Relaxed structures: Fm-3m Pd(111) on Pnma BiCuS2(001)

11 cells of Pd(111) on 3 of BiCuS2(001), with [2-31] along [1-10]; the film is strained by +2.7% and −2.9% in the plane and +0.4% along its normal. The learned potential PET-MAD placed the film on the substrate, for up to three pairs of terminations. DFT then relaxed up to 6 Å on each side of the interface, with the rest of the substrate held and the rest of the film rigid, and the same atoms of each slab alone.

The interface (Bi24Cu24Pd66S48), relaxed in r2SCAN+rVV10:
162
Lattice="3.8918 6.1787 0 -7.7835 6.1787 0 0 0 53.76" pbc="T T F"
S -4.865 5.334 6.811
S -0.973 5.334 6.811
S 2.918 5.334 6.811
Cu -0.971 1.258 7.506
Cu -4.863 7.437 7.506
Cu -0.971 7.437 7.506
S 0.976 2.244 7.987
S -2.916 8.422 7.987
S 0.976 8.423 7.987
Bi -2.92 4.765 8.51
Bi 0.972 4.765 8.51
Bi -2.92 10.944 8.51
Bi -0.976 1.469 10.488
Bi -4.868 7.648 10.488
Bi -0.976 7.648 10.488
S -4.865 3.982 10.964
S -0.973 3.983 10.964
S -4.865 10.161 10.964
Cu -2.919 4.657 12.025
Cu 0.973 4.658 12.025
Cu -2.919 10.836 12.025
S -6.811 6.933 12.14
S -2.919 6.933 12.14
S 0.973 6.933 12.14
S -2.919 3.844 14.156
S 0.973 3.844 14.156
S -2.919 10.022 14.156
Cu 0.973 1.568 14.271
Cu -2.919 7.747 14.271
Cu 0.973 7.747 14.271
S -0.973 0.854 15.322
S -4.865 7.033 15.322
S -0.973 7.033 15.322
Bi -4.865 4.52 15.854
Bi -0.973 4.52 15.854
Bi -4.865 10.699 15.854
Bi 0.973 1.659 17.634
Bi -2.919 7.837 17.634
Bi 0.973 7.837 17.634
S -2.919 5.324 18.166
S 0.973 5.324 18.166
S -2.919 11.503 18.166
Cu -4.865 4.611 19.217
Cu -0.973 4.611 19.217
Cu -4.865 10.789 19.217
S -0.973 2.335 19.332
S -4.865 8.514 19.332
S -0.973 8.514 19.332
S -4.865 5.424 21.349
S -0.973 5.424 21.349
S 2.919 5.424 21.349
Cu -0.973 1.521 21.463
Cu -4.865 7.7 21.463
Cu -0.973 7.7 21.463
S 0.973 2.235 22.514
S -2.919 8.414 22.514
S 0.973 8.414 22.514
Bi -2.919 4.748 23.047
Bi 0.973 4.748 23.047
Bi -2.919 10.927 23.047
Bi -0.973 1.431 24.826
Bi -4.865 7.609 24.826
Bi -0.973 7.609 24.826
S -4.865 3.944 25.358
S -0.973 3.944 25.358
S -4.865 10.122 25.358
Cu -2.919 4.657 26.409
Cu 0.973 4.658 26.409
Cu -2.919 10.836 26.409
S -6.811 6.933 26.524
S -2.919 6.933 26.524
S 0.973 6.933 26.524
S -2.919 3.844 28.541
S 0.973 3.844 28.541
S -2.919 10.022 28.541
Cu 0.973 1.568 28.656
Cu -2.919 7.747 28.656
Cu 0.973 7.747 28.656
S -0.969 0.862 29.742
S -4.867 7.109 29.725
S -0.982 7.025 29.766
Bi -0.968 4.452 30.201
Bi -4.882 4.599 30.198
Bi -4.867 10.686 30.223
Bi 1.046 7.801 31.89
Bi -2.95 7.795 32.054
S -2.869 10.943 32.321
S -2.966 5.234 32.595
S 1.012 5.326 32.583
Bi -6.478 7.256 33.406
Cu -4.844 4.539 33.636
Cu -0.983 4.842 33.598
Cu 2.997 5.136 33.631
S -0.917 8.151 33.82
S -1.207 2.461 33.991
S -4.386 9.011 34.234
Pd -0.364 0.87 35.567
Pd -0.995 6.562 35.624
Pd -3.135 4.878 35.666
Pd 1.422 5.39 35.708
Pd -5.596 6.018 35.682
Pd 1.069 8.267 35.721
Pd -3.467 7.605 35.783
Pd -6.025 8.79 35.837
Pd -1.379 9.387 35.78
Pd -0.672 3.766 35.864
Pd -3.801 10.531 35.861
Pd 0.2 2.423 38.03
Pd -2.302 3.57 38.035
Pd -4.768 4.695 37.971
Pd -0.159 5.269 37.987
Pd -7.235 5.845 37.981
Pd -2.62 6.351 37.969
Pd 1.985 6.925 37.97
Pd -0.492 8.036 37.994
Pd 2.308 4.139 38.055
Pd -5.088 7.486 38.055
Pd -2.984 9.171 38.062
Pd -1.421 2.234 40.241
Pd -3.909 3.359 40.248
Pd -1.769 5.049 40.246
Pd -4.237 6.159 40.244
Pd 0.355 6.737 40.24
Pd -2.123 7.839 40.245
Pd -2.477 10.68 40.242
Pd 0.696 3.936 40.258
Pd 2.831 5.626 40.253
Pd -6.718 7.298 40.256
Pd -4.599 8.991 40.274
Pd -0.546 0.913 42.485
Pd 1.577 2.598 42.485
Pd -0.9 3.722 42.485
Pd -3.376 4.845 42.485
Pd 1.223 5.407 42.485
Pd -5.853 5.968 42.485
Pd -1.253 6.53 42.485
Pd -3.73 7.654 42.485
Pd 0.869 8.215 42.485
Pd -1.607 9.339 42.485
Pd -4.084 10.462 42.485
Pd -0.054 2.406 44.711
Pd -2.53 3.53 44.711
Pd 2.069 4.091 44.711
Pd -5.007 4.653 44.711
Pd -0.407 5.215 44.711
Pd -2.884 6.338 44.711
Pd 1.715 6.9 44.711
Pd -5.361 7.462 44.711
Pd -0.761 8.023 44.711
Pd -3.238 9.147 44.711
Pd -3.592 11.955 44.711
Pd -1.69 2.213 46.967
Pd -4.167 3.336 46.967
Pd 0.433 3.898 46.967
Pd -2.044 5.022 46.967
Pd 2.555 5.583 46.967
Pd -4.52 6.145 46.967
Pd 0.079 6.707 46.967
Pd -6.997 7.268 46.967
Pd -2.398 7.83 46.967
Pd -4.874 8.953 46.967
Pd -2.752 10.639 46.967

The strained slab of Fm-3m Pd(111) alone (Pd66), relaxed in r2SCAN+rVV10:
66
Lattice="3.8918 6.1787 0 -7.7835 6.1787 0 0 0 25.6" pbc="T T F"
Pd -0.25 0.949 7.206
Pd -0.604 3.753 7.208
Pd -3.08 4.88 7.203
Pd 1.518 5.442 7.205
Pd -5.555 6.005 7.206
Pd -0.958 6.564 7.204
Pd -3.432 7.689 7.203
Pd 1.164 8.25 7.204
Pd -5.908 8.811 7.204
Pd -1.311 9.374 7.203
Pd -3.787 10.498 7.205
Pd 0.235 2.439 9.461
Pd -2.243 3.563 9.46
Pd 2.355 4.125 9.459
Pd -4.721 4.682 9.46
Pd -0.121 5.25 9.461
Pd -7.198 5.809 9.461
Pd -2.6 6.369 9.459
Pd 2.002 6.933 9.461
Pd -5.074 7.494 9.461
Pd -0.475 8.055 9.46
Pd -2.952 9.178 9.46
Pd -1.402 2.241 11.686
Pd -3.879 3.365 11.687
Pd 0.72 3.927 11.687
Pd -1.757 5.05 11.687
Pd 2.842 5.613 11.688
Pd -4.234 6.172 11.687
Pd 0.365 6.736 11.688
Pd -6.709 7.297 11.687
Pd -2.111 7.859 11.687
Pd -4.588 8.983 11.687
Pd -2.465 10.667 11.686
Pd -0.552 0.922 13.916
Pd 1.57 2.608 13.916
Pd -0.906 3.731 13.916
Pd -3.383 4.854 13.916
Pd 1.217 5.416 13.916
Pd -5.859 5.978 13.916
Pd -1.26 6.54 13.916
Pd -3.736 7.663 13.916
Pd 0.863 8.225 13.916
Pd -1.614 9.348 13.916
Pd -4.09 10.471 13.916
Pd -0.06 2.416 16.142
Pd -2.537 3.539 16.142
Pd 2.063 4.101 16.142
Pd -5.013 4.662 16.142
Pd -0.414 5.224 16.142
Pd -2.89 6.348 16.142
Pd 1.709 6.909 16.142
Pd -5.367 7.471 16.142
Pd -0.768 8.033 16.142
Pd -3.244 9.156 16.142
Pd -3.598 11.965 16.142
Pd -1.696 2.223 18.397
Pd -4.173 3.346 18.397
Pd 0.426 3.908 18.397
Pd -2.05 5.031 18.397
Pd 2.549 5.593 18.397
Pd -4.527 6.154 18.397
Pd 0.073 6.716 18.397
Pd -7.003 7.278 18.397
Pd -2.404 7.839 18.397
Pd -4.881 8.963 18.397
Pd -2.758 10.648 18.397
